Relaxed structures: AgIn2 with Pb on 8 of 16 In sites

The cell and atoms relaxed within their starting symmetry. The learned potential PET-MAD chose the sites of any additives.

The crystal (Ag4In4Pb4), relaxed in r2SCAN:
{"group": "Pbcm", "cell": {"a": 7.081, "b": 7.168, "c": 5.754}, "sites": [["Ag", "4c", 0.2767, 0.75, 0], ["In", "4d", 0.4055, 0.0836, 0.25], ["Pb", "4d", 0.0919, 0.0962, 0.75]]}
